Relaxed structures from a DFT study of the reaction C5H7O2* + H* → Hacac at a full inhibitor layer of acetylacetone (enol) (bound by Hacac + OH* → C5H7O2* + H2O; 3.6 per nm²) on amorphous Al2O3 with 7.2 OH per nm²

They can include metastable forms and reference structures, such as a clean host or a free molecule. Learned potentials proposed many of the starting structures, and made any amorphous part.

A slab (Al36C15H30O63), relaxed in r2SCAN+rVV10 with the first 52 atoms held:
144
Lattice="10.3634 0 0 -0.0736 10.699 0 0 0 30" pbc="T T F"
H 0.559 4.656 6
H 9.607 0.713 6.199
H 5.632 10.403 6.731
O 0.467 5.129 6.829
O 9.748 10.666 6.761
H 9.216 6.821 7.071
O 5.081 10.394 7.52
H 5.85 3.325 7.611
H 1.074 0.032 7.696
O 8.667 6.339 7.703
O 9.895 2.857 7.856
O 7.309 9.059 7.923
O 7.394 1.112 8.008
O 5.21 2.731 8.013
O 2.407 3.369 8.13
Al 9.449 4.684 8.081
Al 1.776 5.05 8.104
O 2.843 6.349 8.106
Al 8.641 10.293 8.097
O 1.708 0.529 8.281
Al 1.059 2.227 8.485
Al 5.694 1.061 8.626
O 7.882 4.029 8.639
O 9.609 8.793 8.656
Al 8.473 2.212 8.85
Al 5.698 9.097 8.78
Al 8.071 7.672 8.858
O 3.776 9.044 9.201
Al 3.864 3.176 9.336
O 0.419 4.942 9.326
O 9.387 0.712 9.424
Al 3.141 7.388 9.432
O 4.031 1.361 9.509
O 6.329 7.542 9.528
Al 2.936 10.63 9.5
O 5.972 10.427 9.972
Al 6.879 4.149 10.114
O 0.801 2.328 10.245
O 5.134 4.168 10.174
Al 10.305 8.272 10.16
O 1.593 7.613 10.329
O 9.011 7.104 10.36
O 7.605 2.534 10.503
O 2.728 4.054 10.619
Al 0.226 0.58 10.739
O 4.096 6.629 10.674
Al 0.954 4.024 10.781
O 1.936 10.629 10.955
O 7.274 5.504 11.122
Al 5.875 6.843 11.183
O 9.971 9.604 11.252
Al 4.009 4.947 11.604
Al 5.876 10.074 11.629
Al 8.891 5.969 11.737
O 10.104 4.634 11.972
Al 8.009 1.714 12.05
Al 1.99 7.264 12.071
O 9.72 1.266 12.188
O 6.386 8.422 12.208
O 4.388 10.538 12.449
O 6.905 0.461 12.565
O 2.506 5.655 12.584
O 5.234 5.958 12.61
O 4.486 3.504 12.696
O 0.282 7.475 12.659
Al 2.555 10.427 12.707
Al 10.078 9.179 12.898
O 2.741 8.541 13.007
O 2.251 1.49 13.294
O 7.584 2.86 13.366
O 8.695 6.006 13.578
O 0.873 10.254 13.558
Al 0.373 1.24 13.744
Al 5.907 3.297 13.75
Al 3.417 2.636 13.85
Al 9.886 4.542 13.88
Al 7.099 8.536 13.89
Al 5.279 0.22 14.025
O 8.852 8.613 14.021
O 10.339 2.894 14.191
Al 2.394 5.38 14.34
Al 5.167 6.164 14.309
Al 10.022 7.136 14.435
O 4.998 1.888 14.493
O 0.7 5.665 14.594
O 6.036 4.687 14.811
O 6.548 7.15 14.805
O 6.528 9.968 14.83
O 3.655 10.101 14.765
O 9.18 0.827 14.86
Al 8.646 2.558 14.893
O 2.9 3.871 14.914
O 3.548 6.694 14.864
Al 2.847 8.402 14.857
O 1.007 8.203 15.192
O 8.696 4.265 15.348
Al 7.564 5.636 15.287
H 3.093 10.606 15.419
H 0.686 9.054 15.53
Al 7.861 0.088 15.871
O 7.422 1.889 16.06
O 9.121 6.702 16.093
O 1.91 0.443 16.229
H 6.585 2.231 16.379
O 3.075 8.568 16.7
O 9.003 9.724 16.805
H 1.008 5.19 16.962
O 6.803 5.716 17.035
H 1.291 6.925 16.978
H 2.388 2.822 17.228
C 9.607 6.268 17.231
C 2.424 0.711 17.346
C 0.713 6.131 17.438
O 6.662 10.675 17.454
H 0.848 8.988 17.745
C 3.549 9.223 17.69
C 2.086 2.049 17.945
H 1 2.126 18.044
H 5.405 8.251 17.961
C 9.278 9.858 18.048
C 3.23 10.535 18.038
C 7.396 5.696 18.145
C 8.781 5.881 18.273
H 0.937 6.063 18.501
C 4.494 8.425 18.542
C 7.224 0.195 18.608
C 0.165 9.221 18.555
H 4.05 7.447 18.74
H 2.557 2.222 18.912
H 3.737 0.207 18.955
C 8.456 10.538 18.95
H 5.67 4.88 19.096
H 10.264 8.296 19.075
H 5.707 1.588 19.152
H 9.245 5.652 19.221
H 0.663 9.87 19.276
C 6.558 5.451 19.364
H 4.751 8.914 19.48
C 6.344 0.847 19.635
H 6.23 6.416 19.763
H 8.804 10.69 19.962
H 5.691 0.106 20.1
H 7.122 4.943 20.146
H 6.937 1.314 20.42
